Relaxed structures from a DFT study of these cases:
- an O vacancy with added N near the interface of amorphous SiO2 on amorphous InGaZnO4 (model 2)
- an O vacancy near the interface of amorphous SiO2 on amorphous InGaZnO4 (model 2)

They can include metastable forms and reference structures, such as a clean host or a free molecule. Learned potentials proposed many of the starting structures, and made any amorphous part.

A periodic cell (Ga20In20NO149Si35Zn20, charge +2, net moment 1 μB), relaxed in r2SCAN:
245
Lattice="11 0 0 0 11 0 0 0 26.7144" pbc="T T T"
In 10.961 9.052 0.013
O 3.455 9.021 0.116
O 6.94 1.479 0.165
Zn 8.996 1.149 0.26
In 8.504 5.789 0.343
O 7.254 4.003 0.565
O 6.927 9.492 0.57
Zn 10.756 3.447 0.683
O 6.703 6.888 0.736
Zn 5.882 0.115 0.916
O 9.719 10.501 0.964
O 9.6 7.724 1.115
Ga 2.513 10.492 1.105
Zn 2.6 7.536 1.238
O 3.933 6.245 1.675
O 4.234 10.974 1.75
O 9.494 2.369 1.788
Zn 2.381 2.514 1.813
O 1.373 9.159 1.795
O 1.621 0.823 2.138
O 1.032 4.02 2.052
O 9.152 5.286 2.235
In 8.416 9.233 2.235
Zn 10.641 6.666 2.429
Zn 10.557 0.702 2.474
In 5.685 6.626 2.623
In 7.902 3.403 2.678
O 3.61 3.357 2.929
O 1.456 6.838 2.913
In 2.817 5.237 3.197
O 6.595 1.976 3.383
O 7.462 7.625 3.406
Ga 4.567 10.242 3.454
O 8.949 10.791 3.517
O 6.395 10.163 3.63
O 6.753 5.056 3.662
Ga 1.627 8.588 3.65
O 3.527 8.737 3.67
In 0.065 3.617 3.858
Ga 8.471 5.962 3.949
Zn 4.817 2.39 4.05
O 0.156 1.626 4.224
Zn 1.912 0.823 4.329
Ga 7.356 0.642 4.449
O 4.424 6.242 4.413
O 3.869 0.609 4.476
O 9.142 4.058 4.462
O 10.041 6.787 4.451
O 0.918 10.014 4.62
O 1.552 4.652 5.07
Zn 6.904 8.666 5.096
Zn 10.076 0.07 5.165
Ga 5.707 5.131 5.365
Ga 3.717 7.712 5.457
O 1.794 7.769 5.528
O 8.643 1.34 5.645
O 4.549 3.635 5.605
O 5.05 9.011 5.903
O 6.673 6.726 6.085
O 8.324 9.562 6.069
O 6.191 0.937 6.202
Ga 2.753 3.619 6.152
In 0.225 6.359 6.169
O 2.339 1.799 6.253
O 7.023 4.216 6.423
In 4.316 0.062 6.514
In 9.037 3.239 6.468
Ga 1.093 9.483 6.474
O 10.996 10.975 6.932
O 4.007 6.671 7.023
O 9.541 5.315 7.102
O 2.715 9.856 7.243
Zn 7.873 0.389 7.302
Zn 6.151 2.669 7.285
Ga 7.73 5.791 7.33
Ga 0.889 1.488 7.431
O 10.91 3.04 7.43
O 10.868 8.32 7.435
Zn 5.594 7.766 7.474
Ga 9.041 8.834 7.572
O 2.794 4.127 7.903
O 8.037 2.264 8.144
O 1.074 6.107 8.194
O 8.187 7.401 8.343
Ga 2.982 5.974 8.367
O 4.423 0.631 8.572
Zn 0.079 4.483 8.743
O 8.38 10.126 8.772
Zn 3.343 2.525 8.882
O 5.393 3.068 9.008
O 5.431 8.776 9.021
O 1.679 1.44 9.092
O 7.189 5.241 9.072
Ga 0.664 7.829 9.242
In 3.541 9.727 9.179
O 2.581 7.761 9.546
Ga 8.601 2.707 9.827
O 4.162 5.765 9.816
Ga 8.709 6.178 9.82
Ga 5.647 4.653 9.926
O 0.511 9.588 10.034
Zn 9.832 10.577 10.02
O 9.968 1.514 10.155
O 9.496 4.391 10.151
O 10.318 7.084 10.231
In 7.018 8.954 10.316
In 5.261 1.344 10.439
Ga 0.698 1.998 10.524
O 1.045 3.832 10.805
O 3.682 2.654 10.86
O 7.347 2.164 11.103
Ga 3.696 7.098 11.139
O 3.496 10.617 11.06
O 7.878 7.131 11.183
O 6.095 10.635 11.328
O 8.73 9.755 11.523
Ga 2.738 3.938 11.668
O 5.891 4.758 11.757
In 1.57 10.134 11.75
Zn 10.581 4.689 11.915
O 5.307 7.888 11.854
O 0.912 1.122 12.109
O 2.977 5.709 12.246
In 9.656 7.96 12.25
O 2.713 8.292 12.288
In 7.645 0.418 12.443
Zn 6.904 3.401 12.668
O 10.785 6.318 12.849
In 6.682 6.43 12.778
In 4.407 9.671 12.763
Zn 1.46 7.083 13.187
O 0.302 9.078 13.317
O 2.583 3.448 13.444
O 6.194 1.843 13.495
O 8.07 4.749 13.517
O 10.334 3.469 13.597
O 8.16 7.609 13.84
O 2.433 10.521 13.809
O 8.975 0.778 13.876
In 0.955 2.119 13.905
O 5.609 10.485 14.219
In 3.454 5.114 14.276
O 5.27 6.255 14.427
Si 1.13 9.884 14.497
Si 9.167 4.112 14.554
Si 5.626 1.006 14.771
O 0.159 0.1 15.015
O 2.174 6.541 15.12
Si 9.516 0.032 15.167
O 4.167 1.557 15.239
Si 8.17 8.145 15.364
O 8.942 9.549 15.356
O 8.297 3.078 15.461
O 9.86 5.053 15.703
Si 5.296 7.268 15.727
O 4.03 8.278 15.655
O 1.648 2.485 15.759
O 6.614 8.154 15.841
O 1.433 8.958 15.782
O 6.599 1.192 16.077
Si 3.179 2.432 16.143
Si 2.522 7.813 16.082
O 3.889 4.005 16.183
O 9.191 0.837 16.53
Si 7.982 1.909 16.521
O 8.916 7.292 16.508
Si 9.421 5.863 17.027
O 5.072 6.258 16.982
Si 4.64 4.781 17.451
O 3.194 1.96 17.687
O 2.54 7.593 17.68
O 5.912 3.96 17.942
O 8.256 5.129 17.889
O 7.968 2.489 18.043
O 10.62 6.134 18.094
O 0.768 0.766 18.415
Si 7.416 3.918 18.533
O 3.613 4.862 18.678
Si 2.032 1.786 18.776
O 1.363 3.183 19.244
Si 2.529 7.952 19.25
O 9.885 9.782 19.294
Si 10.876 0.065 19.561
Si 10.844 6.522 19.642
O 2.943 9.476 19.599
O 1.052 7.577 19.798
O 2.858 1.112 20.002
O 3.56 7.05 20.088
O 7.417 4.042 20.162
Si 3.75 5.461 20.179
O 9.884 1.102 20.341
O 9.579 7.368 20.286
O 0.097 5.154 20.497
Si 9.219 8.917 20.495
Si 1.224 3.981 20.643
Si 2.511 10.664 20.613
O 0.9 10.564 20.721
O 5.211 5.287 20.793
O 7.643 9.11 20.825
O 2.621 4.703 21.052
Si 6.5 4.567 21.389
O 7.72 0.571 21.776
Si 9.329 0.643 21.77
O 0.896 2.848 21.761
O 9.749 9.878 21.968
Si 7.098 10.074 22.049
O 3.09 10.641 22.1
O 5.525 9.968 22.166
O 5.983 3.347 22.309
O 7.283 5.685 22.302
O 9.16 7.577 22.928
O 9.984 1.48 22.956
Si 4.377 10.718 23.042
Si 0.421 2.253 23.172
Si 8.426 6.189 23.293
O 4.983 1.17 23.415
O 9.48 5.011 23.5
Si 9.271 9.085 23.534
O 7.76 9.695 23.5
Si 5.362 2.723 23.651
O 1.346 1.224 24.019
O 3.975 3.416 24.181
O 0.366 3.478 24.196
O 0.802 6.015 24.288
O 3.984 9.973 24.406
Si 10.694 4.869 24.561
O 3.038 7.438 24.683
O 10.236 9.349 24.731
O 6.496 2.979 24.801
N 7.924 6.494 25
Si 1.966 6.411 25.349
O 7.881 7.819 25.299
Si 3.901 8.657 25.336
O 5.43 8.116 25.423
Si 1.2 1.277 25.659
Si 3.442 3.568 25.709
O 2.711 5.013 25.848
O 10.167 4.833 26.099
O 10.776 1.825 26.2
O 2.37 2.389 26.207
O 1.52 10.8 26.234
Si 6.354 2.961 26.431
Si 6.633 8.145 26.456
O 1.224 7.19 26.557
O 4.741 3.25 26.674

A periodic cell (Ga20In20NO149Si35Zn20, charge +2, net moment 1 μB), relaxed in r2SCAN:
245
Lattice="11 0 0 0 11 0 0 0 26.7144" pbc="T T T"
In 10.989 9.034 0.074
Zn 8.951 1.106 0.232
O 6.979 1.578 0.189
O 3.42 9.059 0.155
In 8.292 6.094 0.412
O 7.171 4.135 0.546
Zn 10.841 3.235 0.79
O 6.515 7.129 0.754
O 6.874 9.727 0.896
O 9.74 10.523 0.998
Ga 2.52 10.522 1.116
Zn 2.582 7.533 1.227
O 9.627 7.743 1.25
Zn 6.023 0.476 1.445
O 3.892 6.232 1.692
O 4.209 0.035 1.826
O 9.428 2.341 1.772
Zn 2.421 2.49 1.814
O 1.378 9.161 1.806
O 0.99 4.021 2.065
O 1.585 0.84 2.15
O 9.079 5.302 2.157
In 8.437 9.247 2.308
Zn 10.524 0.691 2.494
Zn 10.632 6.598 2.475
In 7.835 3.433 2.586
In 5.619 6.69 2.651
O 3.604 3.364 2.932
O 1.442 6.83 2.922
O 6.529 1.874 3.208
In 2.802 5.239 3.216
O 7.439 7.619 3.439
Ga 4.504 10.232 3.493
O 6.697 5.052 3.636
O 8.905 10.82 3.557
Ga 1.596 8.578 3.657
O 3.497 8.715 3.695
O 6.33 10.181 3.726
In 0.035 3.623 3.902
Ga 8.425 5.945 3.938
Zn 4.777 2.364 4.065
O 0.112 1.63 4.229
Zn 1.869 0.825 4.348
O 9.077 4.046 4.406
O 4.389 6.249 4.432
O 10.016 6.731 4.449
O 3.822 0.609 4.518
Ga 7.308 0.656 4.478
O 0.884 10.01 4.622
O 1.533 4.652 5.072
Zn 6.866 8.669 5.13
Zn 10.029 0.089 5.19
Ga 5.673 5.134 5.359
Ga 3.674 7.712 5.485
O 1.753 7.768 5.541
O 8.598 1.382 5.641
O 4.519 3.629 5.595
O 5.006 9.01 5.937
O 6.629 6.735 6.087
O 8.296 9.584 6.08
O 6.156 0.975 6.185
Ga 2.726 3.621 6.165
In 0.186 6.365 6.194
O 2.285 1.814 6.252
O 6.987 4.225 6.411
In 4.298 0.053 6.536
In 9.006 3.271 6.468
Ga 1.057 9.491 6.481
O 10.957 10.986 6.934
O 3.974 6.655 7.029
O 9.49 5.33 7.063
Zn 7.856 0.413 7.315
Zn 6.129 2.686 7.295
Ga 7.694 5.808 7.324
O 2.675 9.863 7.255
Ga 0.848 1.502 7.438
O 10.88 3.063 7.433
O 10.835 8.326 7.437
Zn 5.553 7.752 7.495
Ga 9.008 8.848 7.586
O 2.764 4.127 7.917
O 8.015 2.279 8.14
O 1.041 6.1 8.201
O 8.155 7.409 8.344
Ga 2.953 5.98 8.383
O 4.406 0.634 8.574
Zn 0.126 4.449 8.808
O 8.348 10.141 8.776
Zn 3.326 2.515 8.882
O 5.372 3.073 9.012
O 5.396 8.778 9.027
O 1.658 1.438 9.085
O 7.176 5.236 9.06
Ga 0.64 7.833 9.247
In 3.507 9.732 9.19
O 2.556 7.75 9.536
Ga 8.591 2.705 9.827
O 4.16 5.772 9.81
Ga 8.694 6.172 9.815
Ga 5.639 4.656 9.928
O 0.493 9.593 10.028
Zn 9.802 10.571 10.032
O 9.96 1.509 10.133
O 9.477 4.388 10.159
O 10.291 7.091 10.224
In 6.981 8.938 10.33
In 5.253 1.354 10.448
Ga 0.687 1.979 10.53
O 1.022 3.828 10.777
O 3.654 2.643 10.854
O 7.342 2.157 11.096
Ga 3.689 7.095 11.139
O 3.466 10.617 11.064
O 7.857 7.116 11.177
O 6.07 10.636 11.31
O 8.703 9.738 11.518
Ga 2.718 3.937 11.654
O 5.898 4.748 11.752
O 5.298 7.893 11.847
In 1.545 10.124 11.757
Zn 10.55 4.669 11.933
O 0.89 1.114 12.115
O 2.971 5.702 12.231
In 9.637 7.952 12.253
O 2.696 8.281 12.274
In 7.611 0.395 12.454
Zn 6.937 3.405 12.666
O 10.774 6.311 12.833
In 6.672 6.421 12.782
In 4.375 9.664 12.771
Zn 1.449 7.07 13.185
O 0.293 9.07 13.31
O 2.545 3.45 13.421
O 6.209 1.851 13.473
O 10.322 3.469 13.609
O 8.069 4.748 13.552
O 8.15 7.595 13.827
O 2.43 10.495 13.81
O 8.968 0.716 13.867
In 0.933 2.111 13.915
O 5.618 10.498 14.175
In 3.439 5.099 14.268
O 5.249 6.255 14.4
Si 1.123 9.866 14.5
Si 9.17 4.113 14.591
Si 5.622 1.016 14.742
O 0.161 0.092 15.008
O 2.151 6.523 15.096
O 4.155 1.579 15.152
Si 9.516 10.982 15.162
Si 8.142 8.12 15.357
O 8.998 9.477 15.357
O 8.32 3.049 15.478
O 3.998 8.272 15.607
O 1.655 2.524 15.742
O 9.87 5.048 15.742
Si 5.278 7.282 15.692
O 6.569 8.21 15.764
O 1.408 8.93 15.78
O 6.579 1.188 16.054
Si 3.192 2.437 16.101
Si 2.504 7.788 16.069
O 3.916 4.006 16.158
O 9.167 0.777 16.517
Si 7.977 1.865 16.518
O 8.762 7.207 16.519
O 5.093 6.27 16.948
Si 9.424 5.858 17.075
Si 4.704 4.778 17.414
O 3.228 1.9 17.61
O 2.565 7.54 17.654
O 6.003 3.967 17.836
O 7.969 2.405 18.046
O 8.377 5.039 18.002
O 10.608 6.293 18.096
O 0.774 0.745 18.357
Si 7.453 3.841 18.543
Si 2.049 1.747 18.694
O 3.732 4.82 18.68
O 1.432 3.18 19.129
Si 2.605 7.935 19.221
O 9.901 9.739 19.249
Si 10.883 0.034 19.524
O 3.042 9.462 19.511
Si 10.893 6.579 19.667
O 1.15 7.574 19.812
O 2.908 1.111 19.909
O 3.662 7.034 20.036
O 7.368 3.893 20.168
Si 3.832 5.448 20.173
O 9.92 1.113 20.291
O 0.182 5.135 20.375
Si 1.295 3.96 20.531
O 9.704 7.401 20.456
Si 2.588 10.656 20.514
Si 9.3 8.976 20.592
O 0.986 10.545 20.625
O 5.265 5.269 20.864
O 2.671 4.692 21.002
O 7.705 9.034 20.982
Si 6.462 4.368 21.413
Si 9.389 0.581 21.732
O 0.994 2.818 21.659
O 9.826 9.976 21.822
O 7.766 0.543 21.853
O 3.234 10.665 21.967
O 5.832 3.138 22.238
Si 7.226 10.029 22.208
O 5.638 9.877 22.358
O 7.319 5.268 22.484
O 9.953 5.231 22.792
O 10.042 1.521 22.877
Si 0.493 2.219 23.061
Si 4.396 10.64 23.056
Si 8.55 5.878 23.259
O 8.677 7.454 23.328
O 4.975 1.061 23.583
Si 5.32 2.624 23.666
O 7.841 9.793 23.715
O 1.368 1.22 24.002
O 0.502 3.516 24.048
Si 0.025 5.011 23.959
O 1.195 6.068 24.074
O 3.938 3.346 24.186
O 3.707 9.914 24.319
Si 8.796 8.694 24.399
O 6.473 3.017 24.773
O 3.367 7.317 24.882
O 10.26 9.072 24.863
N 8.707 5.473 25.067
O 10.01 5.14 25.348
Si 2.149 6.38 25.369
Si 3.955 8.75 25.388
O 5.565 8.633 25.451
Si 1.188 1.27 25.628
Si 3.442 3.499 25.718
O 8.032 8.146 25.763
O 2.714 4.93 25.905
O 10.755 1.893 26.129
O 2.358 2.345 26.237
O 1.464 10.819 26.269
Si 6.356 3.018 26.405
O 1.261 7.114 26.5
Si 6.664 8.5 26.583
O 4.736 3.2 26.682

A periodic cell (Ga20In20NO149Si35Zn20, charge +1, net moment 2 μB), relaxed in r2SCAN:
245
Lattice="11 0 0 0 11 0 0 0 26.7144" pbc="T T T"
O 3.422 9.036 0.141
In 10.993 9.004 0.065
Zn 8.95 1.074 0.229
O 6.977 1.539 0.166
In 8.297 6.059 0.424
O 7.184 4.101 0.533
O 6.519 7.104 0.733
Zn 10.83 3.218 0.799
O 6.883 9.705 0.911
O 9.75 10.492 0.987
Ga 2.525 10.502 1.107
Zn 2.581 7.511 1.229
O 9.641 7.704 1.236
Zn 6.042 0.461 1.472
O 3.892 6.213 1.691
O 4.216 0.005 1.817
O 9.42 2.305 1.762
Zn 2.41 2.475 1.845
O 1.388 9.137 1.795
O 1.583 0.816 2.138
O 0.998 3.997 2.064
O 9.078 5.269 2.172
In 8.46 9.212 2.313
Zn 10.524 0.675 2.491
Zn 10.628 6.564 2.491
In 7.839 3.405 2.598
In 5.618 6.68 2.651
O 3.629 3.348 2.924
O 1.442 6.812 2.928
O 6.531 1.831 3.193
In 2.808 5.218 3.222
O 7.442 7.595 3.44
Ga 4.503 10.207 3.486
O 6.686 5.026 3.639
O 8.911 10.798 3.556
Ga 1.596 8.56 3.655
O 3.497 8.691 3.698
O 6.327 10.152 3.738
In 0.044 3.621 3.921
Ga 8.419 5.922 3.95
Zn 4.785 2.34 4.061
O 0.121 1.615 4.229
Zn 1.871 0.802 4.342
O 9.069 4.024 4.423
O 4.389 6.225 4.446
O 3.819 0.588 4.508
Ga 7.311 0.623 4.476
O 10.009 6.714 4.468
O 0.884 9.992 4.623
O 1.558 4.638 5.097
Zn 6.86 8.642 5.131
Zn 10.043 0.081 5.186
Ga 5.682 5.109 5.359
Ga 3.675 7.687 5.492
O 8.596 1.35 5.644
O 4.542 3.59 5.611
O 1.757 7.757 5.551
O 5 8.988 5.953
O 6.637 6.713 6.102
O 8.28 9.562 6.095
O 6.15 0.953 6.19
Ga 2.745 3.591 6.172
In 0.204 6.331 6.19
O 2.306 1.779 6.275
O 6.996 4.208 6.428
In 4.284 0.041 6.532
In 9.006 3.239 6.468
Ga 1.058 9.463 6.482
O 10.957 10.958 6.942
O 3.973 6.639 7.048
O 9.509 5.295 7.13
Zn 7.842 0.382 7.309
Zn 6.117 2.666 7.29
Ga 7.699 5.783 7.34
O 2.667 9.853 7.27
Ga 0.86 1.468 7.448
O 10.876 3.018 7.446
Zn 5.554 7.734 7.501
O 10.839 8.301 7.454
Ga 9.014 8.824 7.586
O 2.782 4.093 7.926
O 8.013 2.249 8.146
O 1.053 6.081 8.221
Ga 2.958 5.939 8.391
O 8.159 7.393 8.363
O 4.41 0.612 8.584
Zn 0.056 4.458 8.759
O 8.353 10.118 8.786
Zn 3.327 2.484 8.893
O 5.384 3.047 9.026
O 5.4 8.748 9.046
O 1.656 1.407 9.107
O 7.173 5.222 9.083
In 3.514 9.71 9.192
Ga 0.648 7.807 9.253
O 2.565 7.735 9.562
Ga 8.591 2.687 9.824
O 4.153 5.738 9.832
Ga 8.697 6.156 9.825
Ga 5.638 4.63 9.941
O 0.5 9.567 10.044
Zn 9.822 10.553 10.018
O 9.954 1.49 10.164
O 9.477 4.37 10.172
O 10.303 7.064 10.244
In 7.007 8.929 10.314
In 5.258 1.326 10.449
Ga 0.683 1.973 10.539
O 1.026 3.808 10.815
O 3.664 2.623 10.869
O 7.349 2.145 11.107
Ga 3.687 7.083 11.141
O 3.481 10.6 11.073
O 7.867 7.106 11.19
O 6.089 10.613 11.325
O 8.726 9.726 11.522
Ga 2.726 3.92 11.662
O 5.895 4.73 11.773
In 1.557 10.112 11.762
Zn 10.565 4.662 11.932
O 5.296 7.865 11.862
O 0.892 1.097 12.124
O 2.965 5.691 12.242
In 9.649 7.937 12.255
O 2.703 8.271 12.296
In 7.65 0.391 12.432
Zn 6.937 3.386 12.674
In 6.677 6.409 12.783
In 4.397 9.648 12.766
O 10.773 6.293 12.86
Zn 1.452 7.055 13.185
O 0.298 9.058 13.325
O 2.574 3.433 13.436
O 6.235 1.819 13.484
O 10.331 3.445 13.619
O 8.07 4.725 13.574
O 8.154 7.582 13.838
O 2.434 10.493 13.823
O 8.962 0.684 13.896
In 0.953 2.097 13.916
O 5.604 10.47 14.204
In 3.457 5.095 14.263
O 5.265 6.245 14.418
Si 1.131 9.855 14.509
Si 9.18 4.088 14.599
Si 5.635 0.99 14.747
O 0.168 0.075 15.029
O 2.161 6.506 15.106
O 4.175 1.577 15.155
Si 9.526 10.954 15.183
Si 8.149 8.1 15.369
O 9.022 9.445 15.391
O 8.338 3.027 15.499
O 4.006 8.261 15.625
O 9.888 5.023 15.749
Si 5.289 7.275 15.705
O 1.667 2.509 15.751
O 6.578 8.206 15.783
O 1.419 8.917 15.79
O 6.587 1.163 16.067
Si 3.208 2.432 16.098
Si 2.512 7.772 16.073
O 3.928 4.002 16.163
O 9.172 0.748 16.54
Si 7.985 1.838 16.529
O 8.749 7.168 16.529
O 5.106 6.265 16.966
Si 9.439 5.833 17.078
Si 4.72 4.769 17.416
O 3.248 1.895 17.61
O 2.569 7.517 17.66
O 6.025 3.963 17.829
O 8.414 5.004 18.022
O 7.969 2.376 18.059
O 10.626 6.288 18.09
O 0.79 0.734 18.346
Si 7.468 3.818 18.547
Si 2.064 1.736 18.686
O 3.753 4.799 18.688
O 1.445 3.167 19.127
Si 2.616 7.918 19.223
O 9.914 9.726 19.233
Si 10.895 0.022 19.51
O 3.054 9.446 19.505
Si 10.905 6.567 19.663
O 1.163 7.56 19.821
O 2.92 1.097 19.902
O 3.674 7.019 20.037
O 7.372 3.872 20.171
Si 3.844 5.432 20.177
O 9.931 1.103 20.271
O 0.19 5.12 20.364
O 9.713 7.392 20.443
Si 1.302 3.946 20.529
Si 2.599 10.643 20.507
Si 9.31 8.967 20.577
O 0.997 10.531 20.611
O 5.274 5.256 20.874
O 2.676 4.681 21
O 7.714 9.024 20.963
Si 6.469 4.347 21.418
Si 9.392 0.574 21.712
O 0.997 2.806 21.654
O 7.769 0.531 21.82
O 9.835 9.971 21.801
O 3.247 10.648 21.956
O 5.836 3.112 22.23
Si 7.236 10.018 22.193
O 5.648 9.856 22.341
O 7.331 5.244 22.483
O 9.968 5.258 22.776
O 10.034 1.519 22.856
Si 4.408 10.615 23.049
Si 0.484 2.214 23.059
Si 8.555 5.876 23.256
O 8.649 7.455 23.311
O 4.989 1.034 23.572
Si 5.329 2.6 23.663
O 7.861 9.8 23.695
Si 0.035 5.021 23.947
O 1.358 1.211 23.989
O 0.477 3.514 24.035
O 1.232 6.049 24.05
O 3.945 3.318 24.173
O 3.714 9.882 24.301
Si 8.8 8.689 24.392
O 6.484 2.993 24.759
O 10.274 9.043 24.838
O 3.402 7.29 24.868
N 8.714 5.472 25.053
O 10.026 5.177 25.332
Si 2.177 6.359 25.356
O 5.582 8.639 25.447
Si 3.972 8.728 25.384
Si 1.189 1.253 25.623
Si 3.451 3.471 25.71
O 8.042 8.156 25.755
O 2.733 4.907 25.887
O 10.758 1.875 26.12
O 2.365 2.322 26.211
O 1.473 10.799 26.251
Si 6.367 2.986 26.396
O 1.282 7.095 26.476
Si 6.676 8.488 26.587
O 4.746 3.172 26.665

A periodic cell (Ga20In20NO149Si35Zn20, charge +1, net moment 2 μB), relaxed in r2SCAN:
245
Lattice="11 0 0 0 11 0 0 0 26.7144" pbc="T T T"
O 3.502 9.001 0.122
In 10.979 9.043 0.129
O 6.958 1.524 0.208
Zn 9.015 1.185 0.285
In 8.578 5.961 0.418
O 7.339 4.054 0.503
O 6.905 9.435 0.561
Zn 10.763 3.476 0.747
O 6.676 6.832 0.727
Zn 5.892 0.073 0.782
O 9.707 10.536 1.044
Ga 2.56 10.499 1.094
Zn 2.628 7.525 1.236
O 9.624 7.768 1.286
O 3.919 6.21 1.692
O 4.279 10.998 1.718
O 9.519 2.385 1.847
Zn 2.414 2.524 1.778
O 1.426 9.175 1.813
O 1.065 4.024 2.101
O 1.668 0.823 2.18
O 9.148 5.306 2.307
In 8.363 9.27 2.276
Zn 10.595 0.723 2.475
In 7.899 3.438 2.643
In 5.673 6.625 2.618
Zn 10.638 6.684 2.575
O 3.6 3.33 2.985
O 1.469 6.854 2.965
In 2.8 5.219 3.203
O 6.644 2.006 3.443
O 7.442 7.619 3.432
Ga 4.606 10.248 3.409
O 6.431 10.159 3.635
O 8.967 10.82 3.587
O 6.734 5.046 3.671
Ga 1.662 8.603 3.658
O 3.56 8.749 3.682
In 0.054 3.611 3.878
Zn 4.848 2.381 4.044
Ga 8.445 5.962 4.001
Zn 1.95 0.833 4.298
O 0.17 1.615 4.26
O 4.415 6.218 4.435
O 3.909 0.591 4.471
Ga 7.376 0.643 4.468
O 9.135 4.048 4.509
O 10.005 6.796 4.548
O 0.914 10.013 4.637
O 1.557 4.646 5.11
Zn 6.906 8.647 5.109
Zn 10.125 0.056 5.163
Ga 5.715 5.115 5.362
Ga 3.734 7.692 5.464
O 1.818 7.782 5.557
O 8.694 1.286 5.723
O 4.593 3.589 5.659
O 5.064 8.992 5.931
Ga 2.773 3.6 6.142
O 6.684 6.705 6.099
O 8.314 9.541 6.102
O 6.232 0.913 6.2
In 0.253 6.323 6.187
O 2.357 1.778 6.25
O 7.042 4.204 6.432
In 4.337 0.03 6.498
In 9.047 3.238 6.492
Ga 1.111 9.45 6.486
O -0.001 10.953 6.935
O 4.018 6.654 7.043
Zn 6.115 2.666 7.235
O 9.555 5.29 7.197
Zn 7.876 0.344 7.331
Ga 7.734 5.772 7.347
O 2.716 9.875 7.263
Ga 0.907 1.468 7.418
O 10.897 2.996 7.477
Zn 5.606 7.743 7.487
O 10.882 8.3 7.461
Ga 9.053 8.802 7.585
O 2.814 4.084 7.907
O 7.974 2.244 8.156
O 1.096 6.081 8.218
Ga 2.993 5.934 8.367
O 8.175 7.388 8.37
O 4.449 0.629 8.565
Zn 0.059 4.477 8.751
O 8.387 10.098 8.79
Zn 3.374 2.472 8.852
O 5.399 3.052 8.995
O 5.436 8.769 9.024
O 1.705 1.415 9.083
O 7.183 5.216 9.086
In 3.549 9.713 9.181
Ga 0.676 7.805 9.253
O 2.594 7.751 9.563
Ga 8.589 2.68 9.839
O 4.15 5.724 9.831
Ga 8.717 6.147 9.824
Ga 5.647 4.638 9.94
O 0.516 9.569 10.033
Zn 9.835 10.549 10.04
O 9.967 1.49 10.117
O 9.477 4.357 10.182
O 10.328 7.052 10.237
In 7.034 8.916 10.308
In 5.273 1.293 10.457
Ga 0.691 1.984 10.492
O 3.715 2.662 10.818
O 1.04 3.814 10.781
O 7.339 2.122 11.108
Ga 3.687 7.084 11.135
O 3.51 10.617 11.061
O 7.882 7.098 11.182
O 6.099 10.582 11.333
O 8.734 9.726 11.531
Ga 2.734 3.937 11.624
In 1.577 10.119 11.74
O 5.883 4.717 11.766
O 5.301 7.852 11.846
Zn 10.573 4.665 11.921
O 0.905 1.105 12.074
O 2.955 5.696 12.236
In 9.658 7.932 12.252
O 2.714 8.28 12.295
In 7.626 0.367 12.466
Zn 6.917 3.37 12.678
In 6.68 6.397 12.769
In 4.407 9.633 12.764
O 10.786 6.294 12.855
Zn 1.462 7.059 13.188
O 0.298 9.064 13.294
O 2.604 3.399 13.385
O 6.158 1.822 13.478
O 8.083 4.729 13.503
O 10.347 3.46 13.599
O 8.146 7.588 13.818
O 2.424 10.515 13.795
O 8.991 0.768 13.85
In 0.959 2.091 13.872
O 5.619 10.461 14.199
In 3.449 5.066 14.254
O 5.263 6.216 14.398
Si 1.125 9.862 14.478
Si 9.175 4.1 14.554
Si 5.605 0.981 14.759
O 0.158 0.075 15.002
Si 9.516 0.011 15.145
O 2.168 6.495 15.103
O 4.142 1.502 15.238
Si 8.141 8.133 15.337
O 8.923 9.532 15.31
O 8.293 3.048 15.425
O 4.013 8.249 15.586
O 1.639 2.491 15.714
O 9.845 5.041 15.715
Si 5.279 7.241 15.688
O 1.421 8.916 15.746
O 6.58 8.151 15.792
O 6.592 1.166 16.047
Si 3.159 2.399 16.133
O 3.893 3.962 16.134
Si 2.516 7.779 16.052
O 9.184 0.811 16.502
Si 7.977 1.879 16.488
O 8.858 7.271 16.48
O 5.058 6.232 16.94
Si 9.385 5.864 17.032
Si 4.615 4.755 17.411
O 2.565 7.585 17.643
O 3.145 1.94 17.671
O 5.883 3.932 17.906
O 8.226 5.101 17.872
O 7.952 2.457 17.997
O 10.557 6.211 18.092
O 0.742 0.738 18.426
Si 7.39 3.874 18.499
O 3.531 4.851 18.583
Si 2.004 1.746 18.79
Si 2.554 7.957 19.214
O 1.345 3.14 19.267
O 9.877 9.739 19.284
Si 10.849 0.031 19.593
Si 10.85 6.569 19.643
O 3.003 9.468 19.552
O 1.074 7.608 19.747
O 2.884 1.092 19.987
O 3.572 7.023 20.033
O 7.396 3.926 20.118
Si 3.708 5.428 20.093
O 9.889 1.093 20.381
O 0.14 5.165 20.397
O 9.641 7.374 20.42
Si 1.213 3.972 20.647
O 5.179 5.163 20.609
Si 9.274 8.96 20.612
Si 2.549 10.635 20.591
O 0.949 10.526 20.686
O 2.618 4.697 21.018
O 7.676 9.023 20.957
Si 6.45 4.507 21.293
Si 9.388 0.548 21.833
O 0.921 2.902 21.823
O 9.798 9.928 21.867
O 7.77 0.486 21.985
O 7.186 5.75 22.058
O 3.159 10.579 22.063
Si 7.201 9.966 22.222
O 5.948 3.365 22.307
O 5.606 9.909 22.273
O 9.688 4.802 22.411
Si 8.603 5.972 22.744
O 10.031 1.464 22.985
Si 4.418 10.678 23.045
O 9.043 7.459 23.091
Si 0.399 2.308 23.221
O 4.954 1.163 23.4
Si 5.352 2.705 23.644
O 7.72 9.537 23.719
N 9.059 4.853 23.93
O 1.383 1.318 24.069
O 3.979 3.415 24.197
O 0.292 3.514 24.277
Si 8.832 8.523 24.319
O 0.696 6.027 24.352
O 3.985 9.964 24.424
Si 10.584 4.882 24.688
O 3.004 7.437 24.696
O 6.487 2.931 24.792
O 10.141 9.115 24.963
Si 3.925 8.629 25.328
Si 1.915 6.418 25.358
O 5.458 8.074 25.38
O 8.024 7.649 25.511
Si 1.236 1.319 25.697
Si 3.47 3.606 25.724
O 2.693 5.026 25.836
O 10.82 1.847 26.285
O 2.419 2.417 26.276
O 10.194 4.927 26.277
O 1.555 10.835 26.259
Si 6.394 3.006 26.416
Si 6.683 8.077 26.398
O 1.233 7.183 26.61
O 4.786 3.336 26.685
